Relaxed point defects in CaCs6Ge8 (Pa-3)

Each is one defect in a periodic cell, named by the atoms that it adds and removes. Nearby atoms may have rearranged, and its site needn't be the most stable one. Unless it was free, the lattice is the bulk crystal's, which may come from another functional.

Cs in place of one Ge atom (Ca4Cs25Ge31, charge -1), loosely relaxed in r2SCAN:
60
Lattice="13.891 0 0 0 13.891 0 0 0 13.891" pbc="T T T"
Ca 7.002 6.739 0.034
Ca 0.296 0.294 0.299
Ge 4.353 8.048 0.351
Cs 10.899 2.704 0.712
Cs 10.591 9.414 0.683
Ge 3.017 1.256 1.014
Cs 6.802 1.592 1.233
Ge 1.023 3.014 1.25
Ge 6.378 9.429 1.181
Cs 1.247 6.798 1.614
Ge 4.177 9.445 2.452
Ge 5.54 7.338 2.595
Cs 0.705 10.885 2.701
Ge 1.301 1.068 3.008
Cs 11.573 13.345 3.638
Cs 9.045 6.17 3.67
Cs 4.279 13.087 3.711
Cs 3.855 3.874 3.8
Ge 9.442 2.444 4.174
Ge 12.591 7.73 4.166
Cs 13.091 3.71 4.274
Ge 8.051 0.34 4.354
Ge 11.072 9.721 4.371
Cs 7.455 10.302 4.535
Ge 7.331 2.591 5.531
Ge 13.116 9.725 5.853
Cs 3.639 9.063 6.185
Ge 11.103 8.089 6.312
Ge 9.425 1.181 6.381
Ca 0.021 6.989 6.733
Cs 1.691 1.314 6.765
Ca 6.733 0.03 6.998
Ge 2.584 5.528 7.324
Cs 10.31 4.522 7.455
Cs 10.323 11.516 7.726
Ge 4.163 12.602 7.735
Ge 0.342 4.352 8.059
Ge 6.304 11.112 8.092
Cs 6.18 3.672 9.045
Ge 2.45 4.182 9.444
Ge 1.183 6.387 9.422
Cs 0.664 10.623 9.389
Ge 4.362 11.077 9.72
Ge 5.845 13.12 9.734
Cs 4.521 7.462 10.314
Cs 11.531 7.731 10.33
Cs 9.407 0.674 10.601
Cs 2.691 0.716 10.894
Ge 9.736 4.376 11.083
Ge 8.103 6.317 11.119
Ge 11.414 11.417 11.42
Ge 12.937 13.455 11.403
Cs 7.723 10.329 11.51
Cs 13.357 3.634 11.576
Ge 7.747 4.175 12.606
Ge 13.455 11.397 12.94
Cs 3.728 4.28 13.084
Ge 9.743 5.86 13.127
Cs 3.62 11.554 13.335
Ge 11.399 12.939 13.462

Cs in place of one Ge atom (Ca4Cs25Ge31, charge -3), relaxed in r2SCAN:
60
Lattice="13.891 0 0 0 13.891 0 0 0 13.891" pbc="T T T"
Ca 6.959 6.894 0.092
Cs 10.552 9.408 0.731
Cs 10.557 2.408 0.779
Ge 4.294 7.899 0.783
Ge 6.268 9.61 1.124
Ge 0.504 2.829 1.196
Ge 2.719 2.624 2.382
Cs 6.228 3.67 2.646
Cs 0.689 10.698 2.612
Ge 4.291 9.57 2.672
Ge 1.161 0.695 2.764
Ge 5.889 7.604 2.827
Cs 2.208 6.198 3.314
Cs 4.356 13.215 3.451
Cs 11.599 13.4 3.505
Cs 9.481 6.29 3.564
Ge 8.038 0.728 4.292
Ge 12.763 7.736 4.284
Ge 9.622 2.684 4.406
Ge 11.233 9.747 4.414
Cs 7.619 10.594 4.451
Cs 13.348 3.332 4.62
Ge 7.616 2.753 5.943
Cs 3.418 2.427 5.99
Ge 13.242 9.7 5.952
Cs 3.607 9.189 6.248
Ge 9.628 1.117 6.39
Ge 11.171 8.125 6.359
Ca 13.841 6.912 6.941
Ca 6.93 0.047 6.985
Ge 4.308 12.632 7.395
Ge 2.65 5.772 7.52
Cs 10.424 4.486 7.693
Cs 10.505 11.562 7.738
Ge 0.605 4.236 8.128
Ge 6.4 11.192 8.052
Cs 6.259 3.447 9.416
Cs 0.637 10.362 9.405
Ge 4.289 11.15 9.449
Cs 1.96 0.583 9.522
Ge 2.662 4.278 9.582
Ge 1.164 6.328 9.631
Ge 5.667 13.248 9.597
Cs 4.707 7.472 10.154
Cs 11.423 7.609 10.512
Cs 9.291 0.554 10.731
Ge 12.795 13.2 11.212
Ge 9.554 4.231 11.322
Ge 8.041 6.25 11.278
Ge 11.187 11.228 11.418
Cs 13.198 3.507 11.582
Cs 7.509 10.532 11.569
Ge 13.345 11.201 12.788
Ge 7.552 4.176 12.872
Cs 3.224 10.849 12.981
Cs 4.836 1.106 13.319
Cs 2.822 4.842 13.26
Ge 9.63 5.78 13.319
Ge 11.422 12.828 13.389
Ca 0.487 0.129 13.782

Cs in place of one Ge atom (Ca4Cs25Ge31, charge +2, atomic moments summing to 0.3 μB), relaxed in r2SCAN:
60
Lattice="13.891 0 0 0 13.891 0 0 0 13.891" pbc="T T T"
Cs 9.752 2.053 0.539
Cs 10.403 9.27 0.573
Ge 4.201 7.989 0.671
Ge 1.168 2.308 0.781
Ge 6.234 9.616 1.099
Cs 0.558 10.156 2.318
Cs 6.211 3.569 2.431
Ge 1.087 0.52 2.482
Ge 2.597 2.592 2.675
Ge 5.834 7.543 2.683
Ge 4.257 9.535 2.661
Cs 9.562 6.154 3.111
Cs 2.318 6.259 3.382
Cs 4.463 13.184 3.359
Cs 11.37 13.097 3.536
Ge 7.941 0.688 4.166
Ge 12.713 7.468 4.193
Ge 11.138 9.444 4.219
Ge 9.517 2.653 4.253
Cs 7.584 10.457 4.393
Cs 13.209 3.173 4.553
Ge 7.524 2.683 5.834
Ge 13.101 9.517 5.795
Ge 9.569 1.072 6.213
Cs 3.503 2.38 6.219
Ge 11.057 7.881 6.205
Cs 3.113 9.508 6.175
Cs 6.51 6.482 6.462
Ca 13.8 6.832 6.884
Ca 6.911 13.794 6.864
Ge 4.212 12.696 7.411
Ge 2.685 5.812 7.477
Cs 10.393 11.344 7.523
Cs 10.447 4.358 7.6
Ge 0.688 4.163 7.974
Ge 6.207 11.072 7.961
Cs 0.553 10.251 9.356
Ge 4.158 11.194 9.446
Cs 6.175 3.108 9.52
Ge 2.685 4.272 9.5
Ge 1.116 6.243 9.55
Ge 5.708 13.17 9.522
Cs 2.01 0.568 9.731
Cs 9.381 0.561 10.23
Cs 11.311 7.512 10.342
Cs 4.455 7.624 10.337
Ge 7.916 6.207 11.07
Ge 11.184 11.123 11.139
Ge 12.685 13.149 11.114
Ge 9.408 4.161 11.165
Cs 7.522 10.54 11.449
Cs 13.125 3.623 11.464
Ge 7.409 4.234 12.722
Ge 13.152 11.097 12.711
Cs 3.45 4.622 13.08
Ge 9.537 5.724 13.126
Cs 3.379 11.299 13.11
Ge 11.047 12.647 13.134
Ca 6.908 6.965 13.804
Ca 13.666 13.769 13.817

Cs in place of one Ge atom (Ca4Cs25Ge31, charge -2), relaxed in r2SCAN:
60
Lattice="13.891 0 0 0 13.891 0 0 0 13.891" pbc="T T T"
Ca 6.945 6.895 0.077
Cs 10.574 9.389 0.738
Cs 10.547 2.418 0.786
Ge 4.285 7.916 0.773
Ge 6.269 9.609 1.128
Ge 0.545 2.833 1.193
Ge 2.749 2.581 2.341
Cs 6.249 3.683 2.65
Cs 0.695 10.664 2.606
Ge 4.291 9.571 2.674
Ge 1.17 0.694 2.792
Ge 5.87 7.589 2.814
Cs 2.216 6.175 3.294
Cs 4.405 13.199 3.461
Cs 11.6 13.383 3.519
Cs 9.445 6.312 3.578
Ge 8.051 0.721 4.292
Ge 12.769 7.704 4.302
Ge 9.602 2.7 4.401
Ge 11.246 9.712 4.431
Cs 7.613 10.548 4.461
Cs 13.309 3.341 4.597
Ge 7.599 2.74 5.939
Cs 3.389 2.41 5.992
Ge 13.264 9.687 5.951
Cs 3.605 9.207 6.249
Ge 9.639 1.134 6.385
Ge 11.193 8.115 6.391
Ca 13.871 6.926 6.948
Ca 6.951 0.03 6.98
Ge 4.306 12.639 7.406
Ge 2.661 5.769 7.532
Cs 10.404 4.507 7.689
Cs 10.515 11.567 7.745
Ge 0.6 4.237 8.112
Ge 6.394 11.201 8.087
Cs 6.27 3.46 9.373
Cs 0.622 10.375 9.421
Cs 1.92 0.565 9.513
Ge 4.274 11.179 9.469
Ge 2.649 4.268 9.575
Ge 1.159 6.317 9.636
Ge 5.668 13.272 9.601
Cs 4.711 7.504 10.148
Cs 11.419 7.604 10.525
Cs 9.304 0.559 10.723
Ge 12.807 13.207 11.238
Ge 9.556 4.228 11.309
Ge 8.037 6.247 11.255
Ge 11.212 11.235 11.436
Cs 13.181 3.466 11.559
Cs 7.539 10.548 11.582
Ge 7.537 4.184 12.84
Ge 13.356 11.208 12.813
Cs 3.207 10.863 12.988
Cs 2.816 4.894 13.233
Cs 4.788 1.154 13.26
Ge 9.609 5.769 13.307
Ge 11.425 12.829 13.415
Ca 0.48 0.128 13.805

Ca in place of one Cs atom (Ca5Cs23Ge32, charge +1), relaxed in r2SCAN:
60
Lattice="13.891 0 0 0 13.891 0 0 0 13.891" pbc="T T T"
Ca 13.822 0.064 0.184
Ge 4.142 8.162 0.596
Cs 10.48 9.262 0.564
Cs 10.105 2.274 0.677
Ge 2.425 1.45 1.05
Ge 6.24 9.711 1.037
Ge 0.261 2.869 1.367
Cs 0.591 9.863 2.151
Cs 6.122 3.493 2.471
Ge 5.733 7.681 2.639
Ge 4.246 9.721 2.58
Ge 0.828 0.868 3.035
Ge 2.248 2.993 2.991
Cs 4.366 13.26 3.466
Cs 9.23 6.168 3.576
Cs 2.445 6.495 3.616
Cs 11.58 12.939 3.574
Ge 8.436 0.819 4.111
Ca 13.208 3.384 4.226
Ge 11.267 9.283 4.193
Ge 12.691 7.19 4.272
Ge 10.161 2.66 4.38
Cs 7.663 10.331 4.42
Ge 13.341 9.375 5.64
Ge 8.027 2.831 5.746
Ge 9.9 1.066 6.305
Cs 3.44 2.415 6.334
Ge 11.218 7.953 6.325
Cs 3.663 9.325 6.257
Ca 7.144 0.108 6.76
Ca 13.888 6.796 6.952
Ge 4.45 12.786 7.308
Cs 10.589 11.367 7.541
Ge 2.693 5.773 7.651
Cs 10.568 4.474 7.751
Ge 0.644 4.11 8.008
Ge 6.523 11.304 7.95
Cs 6.319 3.588 9.28
Cs 0.704 10.333 9.351
Ge 4.436 11.333 9.382
Ge 5.883 13.408 9.424
Ge 2.619 4.179 9.596
Ge 1.036 6.153 9.658
Cs 2.244 0.547 9.894
Cs 4.535 7.634 10.321
Cs 9.462 0.647 10.373
Cs 11.39 7.559 10.481
Ge 8.016 6.316 11.219
Ge 11.413 11.261 11.227
Ge 9.475 4.255 11.313
Ge 12.872 13.329 11.287
Cs 13.121 3.468 11.546
Cs 7.666 10.644 11.454
Ge 7.415 4.27 12.78
Ge 13.387 11.256 12.811
Cs 3.539 11.621 13.104
Cs 3.083 4.722 13.253
Ge 9.519 5.773 13.325
Ge 11.241 12.726 13.271
Ca 6.849 6.991 13.865

Ca in place of one Ge atom (Ca5Cs24Ge31, charge -2), relaxed in r2SCAN:
60
Lattice="13.891 0 0 0 13.891 0 0 0 13.891" pbc="T T T"
Ca 7.007 6.899 0.037
Ca 3.333 1.324 0.156
Ge 4.361 8.024 0.695
Cs 10.605 9.309 0.726
Cs 10.502 2.427 0.809
Ge 0.655 2.714 1.044
Ge 6.4 9.616 1.144
Ge 1.304 0.609 2.548
Cs 6.305 3.57 2.525
Ge 2.673 2.767 2.643
Ge 4.383 9.615 2.64
Cs 0.77 10.709 2.564
Ge 5.901 7.583 2.765
Cs 2.335 6.267 3.339
Cs 4.555 13.229 3.481
Cs 9.447 6.291 3.571
Cs 11.643 13.38 3.638
Ge 12.8 7.716 4.239
Ge 8.125 0.69 4.333
Ge 11.284 9.725 4.358
Ge 9.632 2.704 4.469
Cs 13.402 3.3 4.492
Cs 7.676 10.475 4.495
Ge 13.288 9.7 5.895
Ge 7.583 2.708 5.951
Cs 3.496 2.45 6.134
Cs 3.594 9.223 6.19
Ge 11.214 8.134 6.32
Ge 9.644 1.135 6.449
Ca 13.871 6.934 6.903
Ca 6.953 13.873 6.972
Ge 4.305 12.602 7.396
Ge 2.654 5.8 7.475
Cs 10.367 4.541 7.693
Cs 10.5 11.538 7.694
Ge 6.387 11.117 8.01
Ge 0.605 4.274 8.092
Cs 0.659 10.368 9.367
Ge 4.295 11.106 9.434
Ge 2.671 4.321 9.532
Ge 1.192 6.373 9.592
Ge 5.704 13.166 9.568
Cs 2.1 0.57 9.728
Cs 6.16 3.184 9.755
Cs 4.855 7.475 9.966
Cs 11.481 7.59 10.472
Cs 9.254 0.608 10.662
Ge 12.687 13.149 11.141
Ge 8.113 6.219 11.241
Ge 9.679 4.244 11.33
Ge 11.125 11.163 11.326
Cs 13.281 3.477 11.543
Cs 7.492 10.622 11.614
Ge 13.234 11.146 12.732
Ge 7.7 4.199 12.896
Cs 3.314 11.049 12.98
Cs 2.739 5.126 13.174
Ge 9.735 5.839 13.288
Ge 11.234 12.742 13.3
Ca 0.122 0.021 13.782

Ca in place of one Ge atom (Ca5Cs24Ge31, charge -1, atomic moments summing to 0.1 μB), relaxed in r2SCAN:
60
Lattice="13.891 0 0 0 13.891 0 0 0 13.891" pbc="T T T"
Ca 6.966 6.909 0.028
Ca 3.311 1.357 0.164
Ge 4.337 8.061 0.71
Cs 10.592 9.289 0.734
Cs 10.465 2.427 0.8
Ge 0.733 2.699 0.954
Ge 6.388 9.646 1.137
Ge 1.386 0.577 2.464
Cs 0.76 10.655 2.549
Ge 2.741 2.75 2.624
Cs 6.344 3.651 2.594
Ge 4.383 9.646 2.657
Ge 5.897 7.616 2.759
Cs 2.374 6.28 3.37
Cs 9.439 6.291 3.587
Cs 4.576 13.217 3.575
Cs 11.626 13.342 3.652
Ge 12.794 7.68 4.24
Ge 8.123 0.676 4.344
Cs 13.422 3.271 4.407
Ge 11.288 9.696 4.357
Ge 9.648 2.681 4.455
Cs 7.678 10.445 4.532
Ge 13.302 9.673 5.879
Ge 7.609 2.7 5.954
Cs 3.543 2.481 6.164
Cs 3.557 9.266 6.209
Ge 11.22 8.123 6.328
Ge 9.668 1.126 6.443
Ca 13.867 6.91 6.902
Ca 6.979 13.876 7.012
Ge 4.307 12.642 7.447
Ge 2.661 5.798 7.493
Cs 10.368 4.549 7.679
Cs 10.52 11.519 7.684
Ge 0.623 4.241 8.066
Ge 6.371 11.141 8.07
Cs 0.646 10.333 9.373
Ge 2.673 4.304 9.536
Ge 4.268 11.14 9.477
Cs 6.214 3.262 9.645
Ge 1.169 6.336 9.592
Ge 5.697 13.197 9.621
Cs 2.053 0.575 9.703
Cs 4.857 7.5 9.939
Cs 11.474 7.559 10.491
Cs 9.304 0.607 10.605
Ge 8.091 6.22 11.242
Ge 12.713 13.147 11.156
Ge 9.644 4.236 11.328
Ge 11.174 11.147 11.307
Cs 13.238 3.434 11.483
Cs 7.542 10.575 11.59
Ge 13.247 11.14 12.756
Ge 7.65 4.194 12.88
Cs 3.293 11.088 13.021
Cs 2.629 5.283 13.137
Ge 9.689 5.815 13.3
Ge 11.213 12.717 13.285
Ca 0.043 0.011 13.815

Ge in place of one Cs atom (Ca4Cs23Ge33, charge +1), relaxed in r2SCAN:
60
Lattice="13.891 0 0 0 13.891 0 0 0 13.891" pbc="T T T"
Ca 7.013 7.044 0.069
Cs 10.003 2.289 0.627
Ge 4.27 8.096 0.666
Cs 10.525 9.303 0.729
Ge 2.597 1.24 0.783
Ge 0.589 2.79 1.125
Ge 6.296 9.699 1.239
Cs 0.631 10.227 2.375
Cs 6.344 3.64 2.559
Ge 1.064 0.63 2.735
Ge 5.81 7.573 2.74
Ge 4.261 9.564 2.719
Ge 2.637 2.723 2.764
Cs 9.591 6.159 3.525
Cs 2.357 6.352 3.536
Cs 4.657 13.065 3.509
Ge 0.145 2.827 3.611
Cs 11.401 13.242 3.57
Ge 7.966 0.589 4.221
Ge 9.59 2.524 4.268
Ge 12.799 7.621 4.253
Ge 11.314 9.654 4.367
Cs 7.66 10.115 4.757
Ge 7.593 2.661 5.828
Ge 13.352 9.614 5.873
Ge 9.566 0.999 6.269
Ge 11.252 8.08 6.334
Cs 3.467 9.349 6.339
Cs 3.428 2.457 6.382
Ca 0.012 6.828 6.901
Ca 6.884 13.869 6.954
Cs 10.849 4.201 7.323
Ge 4.194 12.741 7.534
Ge 2.73 5.817 7.625
Cs 10.618 11.544 7.631
Ge 0.707 4.224 8.175
Ge 6.253 11.22 8.167
Cs 6.35 3.712 9.226
Cs 0.637 10.317 9.441
Ge 4.188 11.313 9.614
Ge 5.674 13.351 9.634
Ge 2.71 4.363 9.691
Ge 1.165 6.374 9.656
Cs 2.122 0.682 9.975
Cs 4.675 7.699 10.208
Cs 11.315 7.609 10.263
Cs 9.265 0.714 10.404
Ge 9.492 4.352 11.19
Ge 12.671 13.285 11.192
Ge 8.041 6.41 11.259
Ge 11.233 11.216 11.287
Cs 13.118 3.83 11.53
Cs 7.558 10.646 11.592
Ge 7.499 4.332 12.762
Ge 13.239 11.261 12.808
Cs 3.583 4.734 13.147
Cs 3.485 11.427 13.201
Ge 9.644 5.796 13.264
Ge 11.093 12.755 13.269
Ca 13.689 0.045 13.846

Ge in place of one Cs atom (Ca4Cs23Ge33, charge -1), relaxed in r2SCAN:
60
Lattice="13.891 0 0 0 13.891 0 0 0 13.891" pbc="T T T"
Ca 6.999 6.967 0.065
Ge 2.317 1.336 0.382
Cs 10.024 2.151 0.723
Ge 4.296 8.07 0.704
Cs 10.474 9.365 0.755
Ge 0.02 2.406 1.085
Ge 6.326 9.677 1.182
Cs 0.694 10.452 2.417
Ge 3.16 2.318 2.549
Ge 1.226 0.588 2.625
Cs 6.466 3.695 2.663
Ge 4.33 9.576 2.726
Ge 5.888 7.595 2.75
Cs 4.908 13.163 3.063
Ge 0.862 3.165 3.244
Cs 9.784 6.123 3.439
Cs 2.451 6.324 3.572
Cs 11.847 13.635 3.982
Ge 12.853 7.796 4.184
Ge 11.37 9.833 4.348
Ge 8.088 0.6 4.353
Ge 9.632 2.588 4.468
Cs 7.71 10.249 4.683
Ge 7.558 2.686 5.908
Ge 13.366 9.706 5.897
Cs 2.787 2.28 6.182
Ge 11.263 8.16 6.249
Cs 3.48 9.362 6.343
Ge 9.526 1.07 6.489
Ca 13.886 6.839 6.824
Ca 6.749 0.043 6.959
Cs 10.696 4.344 7.507
Cs 10.487 11.541 7.628
Ge 2.665 5.776 7.658
Ge 4.112 12.756 7.653
Ge 6.226 11.233 8.115
Ge 0.57 4.319 8.294
Cs 6.171 3.72 9.224
Cs 0.644 10.412 9.35
Ge 1.098 6.506 9.652
Ge 4.225 11.233 9.654
Ge 5.704 13.276 9.695
Ge 2.573 4.448 9.802
Cs 2.266 0.759 10.307
Cs 11.4 7.558 10.33
Cs 9.238 0.678 10.434
Cs 4.55 7.626 10.389
Ge 12.621 13.123 11.07
Ge 9.482 4.305 11.185
Ge 8.042 6.372 11.248
Ge 11.138 11.084 11.18
Cs 7.547 10.493 11.52
Cs 13.12 3.793 11.693
Ge 7.491 4.276 12.747
Ge 13.143 11.091 12.693
Ge 11.054 12.661 13.139
Cs 3.411 11.407 13.2
Ge 9.634 5.743 13.261
Cs 3.391 4.669 13.361
Ca 13.725 13.775 13.737

Ge in place of one Cs atom (Ca4Cs23Ge33, charge -3), relaxed in r2SCAN:
60
Lattice="13.891 0 0 0 13.891 0 0 0 13.891" pbc="T T T"
Ge 2.896 1.015 0.153
Ca 7.029 6.949 0.164
Ge 4.247 8.006 0.602
Cs 10.562 9.439 0.871
Ge 0.896 2.559 1.143
Cs 10.705 2.592 1.075
Ge 6.248 9.61 1.236
Ge 1.584 0.341 2.311
Ge 3.112 2.342 2.295
Cs 0.655 10.591 2.467
Ge 4.154 9.504 2.645
Ge 5.678 7.506 2.758
Cs 6.481 3.641 2.896
Cs 1.84 5.968 2.958
Cs 5.015 13.153 3.111
Cs 9.628 6.217 3.678
Cs 12.039 13.737 3.945
Ge 12.684 7.981 4.069
Ge 12.174 3.76 4.281
Ge 8.438 0.746 4.404
Ge 11.399 10.117 4.47
Cs 7.713 10.089 4.714
Ge 10.052 2.677 4.831
Cs 1.418 2.183 5.613
Ge 13.419 9.627 5.937
Ge 7.836 2.767 6.062
Ge 11.225 8.265 6.208
Cs 3.319 9.126 6.27
Ca 13.482 6.255 6.38
Ge 9.604 0.961 6.738
Ca 6.789 0.097 6.883
Ge 2.447 5.572 7.415
Ge 4.164 12.686 7.493
Cs 10.502 11.559 7.739
Cs 10.736 4.138 7.923
Ge 6.276 11.188 8.012
Ge 0.491 4.179 8.445
Cs 6.142 3.678 9.196
Ge 0.961 6.585 9.309
Cs 0.603 10.34 9.325
Ge 4.222 11.167 9.505
Ge 5.705 13.208 9.589
Ge 2.559 4.629 9.776
Cs 2.248 0.848 10.024
Cs 11.262 7.64 10.131
Cs 4.43 7.62 10.42
Cs 9.228 0.683 10.673
Ge 12.689 13.134 11.088
Ge 7.99 6.232 11.321
Ge 9.643 4.31 11.389
Ge 11.159 11.146 11.364
Cs 7.506 10.425 11.493
Cs 13.401 4.34 12.011
Ge 13.262 11.173 12.758
Ge 7.741 4.229 13.023
Cs 3.425 11.377 13.115
Cs 3.933 4.322 13.183
Ge 9.724 5.958 13.295
Ge 11.253 12.792 13.284
Ca 0.084 0.059 13.647

Ge in place of one Cs atom (Ca4Cs23Ge33, charge -2, atomic moments summing to 0.4 μB), relaxed in r2SCAN:
60
Lattice="13.891 0 0 0 13.891 0 0 0 13.891" pbc="T T T"
Ca 7.026 6.956 0.146
Ge 2.888 1.01 0.182
Ge 4.257 8.006 0.606
Cs 10.554 9.439 0.848
Cs 10.692 2.568 1.028
Ge 0.89 2.564 1.121
Ge 6.254 9.615 1.232
Ge 1.542 0.357 2.33
Ge 3.083 2.353 2.313
Cs 0.658 10.562 2.459
Ge 4.17 9.499 2.653
Ge 5.701 7.505 2.753
Cs 6.435 3.649 2.882
Cs 1.943 6.007 2.99
Cs 4.985 13.146 3.085
Cs 9.598 6.192 3.656
Cs 11.976 13.68 3.832
Ge 12.664 7.92 4.061
Ge 8.407 0.76 4.389
Ge 12.189 3.688 4.447
Ge 11.378 10.052 4.446
Cs 7.692 10.081 4.705
Ge 9.972 2.708 4.804
Cs 1.514 2.135 5.665
Ge 13.393 9.566 5.931
Ge 7.82 2.772 6.103
Ge 11.184 8.224 6.201
Cs 3.332 9.128 6.274
Ca 13.502 6.306 6.431
Ge 9.661 1.015 6.67
Ca 6.814 0.089 6.868
Ge 2.451 5.555 7.387
Ge 4.182 12.713 7.462
Cs 10.537 11.556 7.72
Cs 10.666 4.251 7.967
Ge 6.298 11.214 7.994
Ge 0.475 4.18 8.432
Cs 6.134 3.668 9.26
Ge 0.985 6.583 9.294
Cs 0.615 10.346 9.322
Ge 4.246 11.209 9.485
Ge 5.723 13.252 9.56
Ge 2.559 4.609 9.743
Cs 2.257 0.838 10.054
Cs 11.287 7.664 10.183
Cs 4.443 7.625 10.396
Cs 9.229 0.691 10.692
Ge 12.68 13.151 11.085
Ge 8.033 6.219 11.334
Ge 9.674 4.288 11.44
Ge 11.138 11.175 11.361
Cs 7.501 10.457 11.498
Cs 13.418 4.346 11.995
Ge 13.25 11.179 12.744
Ge 7.74 4.225 13.039
Cs 3.422 11.365 13.11
Cs 3.916 4.327 13.177
Ge 9.732 5.944 13.338
Ge 11.253 12.804 13.292
Ca 0.09 0.052 13.638

Ge in place of one Ca atom (Ca3Cs24Ge33, charge +2), relaxed in r2SCAN:
60
Lattice="13.891 0 0 0 13.891 0 0 0 13.891" pbc="T T T"
Ge 13.885 0.002 -0.001
Ca 6.939 6.954 0.001
Ge 2.425 0.993 0.244
Ge 4.238 8.063 0.623
Cs 10.315 2.463 0.674
Cs 10.536 9.257 0.749
Ge 0.236 2.438 0.988
Ge 6.303 9.629 1.148
Ge 2.329 2.341 2.335
Ge 0.98 0.251 2.436
Cs 6.277 3.457 2.405
Cs 0.664 10.333 2.456
Ge 4.276 9.568 2.649
Ge 5.794 7.552 2.694
Cs 4.629 13.153 3.345
Cs 2.401 6.299 3.452
Cs 9.276 6.295 3.644
Cs 11.432 13.225 3.567
Ge 8.05 0.627 4.246
Ge 9.547 2.658 4.285
Ge 12.733 7.584 4.272
Ge 11.23 9.61 4.337
Cs 13.131 3.367 4.633
Cs 7.594 10.272 4.595
Ge 7.528 2.698 5.799
Ge 13.259 9.653 5.837
Ge 9.609 1.159 6.314
Cs 3.432 2.4 6.298
Cs 3.631 9.299 6.288
Ge 11.192 8.094 6.355
Ca 6.935 0.004 6.945
Ca 13.887 6.953 6.945
Ge 2.688 5.808 7.542
Cs 10.243 4.606 7.603
Cs 10.43 11.494 7.6
Ge 4.259 12.746 7.581
Ge 0.616 4.254 8.055
Ge 6.34 11.204 8.096
Cs 6.278 3.647 9.287
Cs 0.741 10.541 9.257
Ge 2.641 4.292 9.559
Ge 1.143 6.321 9.621
Ge 4.321 11.25 9.611
Ge 5.822 13.279 9.646
Cs 4.598 7.614 10.248
Cs 2.442 0.68 10.332
Cs 11.473 7.606 10.435
Cs 9.242 0.756 10.537
Ge 9.593 4.339 11.238
Ge 8.079 6.359 11.196
Cs 13.208 3.568 11.436
Cs 7.59 10.463 11.496
Ge 12.892 13.648 11.451
Ge 11.54 11.56 11.556
Ge 7.565 4.28 12.74
Ge 13.63 11.46 12.903
Cs 3.344 4.649 13.14
Cs 3.542 11.439 13.217
Ge 9.636 5.84 13.266
Ge 11.445 12.914 13.644

Ge in place of one Ca atom (Ca3Cs24Ge33, charge -2), relaxed in r2SCAN:
60
Lattice="13.891 0 0 0 13.891 0 0 0 13.891" pbc="T T T"
Ge 0.014 0.001 0.006
Ca 6.949 6.945 -0.001
Ge 2.654 1.276 0.494
Cs 10.621 2.327 0.611
Ge 4.269 8.119 0.58
Cs 10.509 9.273 0.595
Ge 0.672 2.747 1.058
Ge 6.316 9.675 1.106
Cs 0.573 10.65 2.342
Cs 6.275 3.347 2.365
Ge 1.127 0.634 2.519
Ge 4.274 9.627 2.606
Ge 2.7 2.691 2.705
Ge 5.8 7.609 2.666
Cs 11.57 13.238 3.235
Cs 4.514 13.315 3.307
Cs 2.392 6.26 3.369
Cs 9.353 6.251 3.552
Ge 8.092 0.591 4.25
Ge 12.779 7.576 4.231
Ge 9.623 2.6 4.269
Ge 11.244 9.592 4.284
Cs 13.318 3.312 4.532
Cs 7.61 10.391 4.517
Ge 7.612 2.679 5.798
Ge 13.27 9.632 5.793
Cs 3.48 9.405 6.246
Ge 9.668 1.098 6.301
Cs 3.356 2.356 6.304
Ge 11.204 8.067 6.301
Ca 6.948 0 6.944
Ca 0.001 6.946 6.944
Cs 10.415 4.486 7.642
Ge 2.69 5.824 7.586
Cs 10.535 11.53 7.585
Ge 4.228 12.792 7.587
Ge 0.625 4.259 8.09
Ge 6.284 11.211 8.09
Cs 0.577 10.584 9.35
Cs 6.286 3.494 9.373
Ge 2.651 4.297 9.602
Ge 4.273 11.29 9.619
Ge 5.804 13.3 9.639
Ge 1.116 6.313 9.655
Cs 4.544 7.637 10.331
Cs 11.509 7.631 10.527
Cs 9.385 0.569 10.587
Cs 2.33 0.652 10.66
Ge 8.097 6.277 11.223
Ge 11.19 11.205 11.183
Ge 9.62 4.257 11.284
Ge 12.778 13.251 11.372
Cs 13.32 3.236 11.538
Cs 7.616 10.543 11.526
Ge 7.58 4.213 12.787
Ge 13.226 11.133 12.818
Cs 3.389 4.617 13.292
Ge 9.629 5.769 13.308
Cs 3.274 11.557 13.276
Ge 11.257 12.614 13.399

Ge in place of one Ca atom (Ca3Cs24Ge33, charge -3, atomic moments summing to 0.2 μB), relaxed in r2SCAN:
60
Lattice="13.891 0 0 0 13.891 0 0 0 13.891" pbc="T T T"
Ge 2.56 1.3 0.553
Cs 10.697 2.352 0.607
Ge 4.241 8.144 0.604
Cs 10.525 9.235 0.594
Ge 0.61 2.837 1.13
Ge 6.272 9.698 1.11
Cs 6.263 3.255 2.266
Cs 0.549 10.68 2.388
Ge 1.006 0.745 2.568
Ge 4.225 9.678 2.629
Ge 2.677 2.757 2.731
Ge 5.77 7.655 2.676
Cs 11.492 13.255 3.167
Cs 4.396 13.362 3.317
Cs 2.396 6.3 3.388
Cs 9.26 6.234 3.566
Ge 8.04 0.57 4.238
Ge 12.745 7.571 4.234
Ge 9.588 2.572 4.251
Ge 11.205 9.58 4.304
Cs 13.285 3.383 4.541
Cs 7.555 10.44 4.479
Ge 7.58 2.666 5.78
Ge 13.234 9.62 5.807
Ge 9.632 1.069 6.281
Cs 3.405 2.428 6.293
Ge 11.175 8.035 6.308
Cs 3.466 9.453 6.254
Ca 13.879 6.949 6.943
Ca 6.92 13.888 6.945
Cs 10.401 4.45 7.635
Ge 2.697 5.881 7.574
Cs 10.493 11.494 7.601
Ge 4.211 12.829 7.645
Ge 0.648 4.287 8.09
Ge 6.266 11.229 8.124
Cs 6.322 3.436 9.431
Cs 0.6 10.497 9.366
Ge 2.685 4.341 9.583
Ge 1.135 6.344 9.653
Ge 4.276 11.326 9.675
Ge 5.827 13.325 9.669
Cs 4.631 7.665 10.311
Cs 11.478 7.595 10.491
Cs 9.462 0.547 10.561
Cs 2.357 0.658 10.708
Ge 8.11 6.237 11.209
Ge 11.206 11.131 11.163
Ge 9.667 4.226 11.264
Ge 12.847 13.162 11.281
Cs 13.334 3.247 11.512
Cs 7.619 10.631 11.618
Ge 7.62 4.199 12.783
Ge 13.272 11.111 12.783
Cs 3.339 4.677 13.298
Ge 9.641 5.768 13.284
Cs 3.188 11.577 13.306
Ge 11.285 12.616 13.325
Ge 13.831 0.007 13.848
Ca 6.937 6.946 13.888
